Relaxed surfaces of BaCSi (F-43m)

Miller indices refer to the conventional cell with roughly a = 10.1 Å. A slab's termination, or an adsorbate's site, needn't be the most stable one. Unless it was free, the lattice is the bulk crystal's, which may come from another functional.

A (111) slab (8 Ba, 8 C and 8 Si atoms, net moment 1.4 μB), relaxed in r2SCAN with the first 9 atoms held:
24
Lattice="7.462 0 0 -3.731 6.4623 0 0 0 25.931" pbc="T T F"
Si 0 1.501 10.681
Si -2.431 5.712 10.681
Si 2.431 5.712 10.681
Ba 3.731 2.154 10.81
C 0 0 11.938
Ba 1.782 1.029 13.993
Ba 5.68 1.029 13.993
Ba 3.731 4.405 13.993
Si 0 4.308 14.652
Ba -1.824 3.255 8.138
Ba 1.824 3.255 8.138
Ba 0 6.414 8.138
Si 0 0 8.503
C 1.458 0.842 9.556
C 6.004 0.842 9.556
C 3.731 4.779 9.556
C 0 2.613 15.574
C -1.468 5.156 15.574
C 1.468 5.156 15.574
Si -1.301 3.557 16.732
Si 1.301 3.557 16.732
Si 0 5.811 16.732
Ba 0 0 17.255
C 0 4.308 17.877
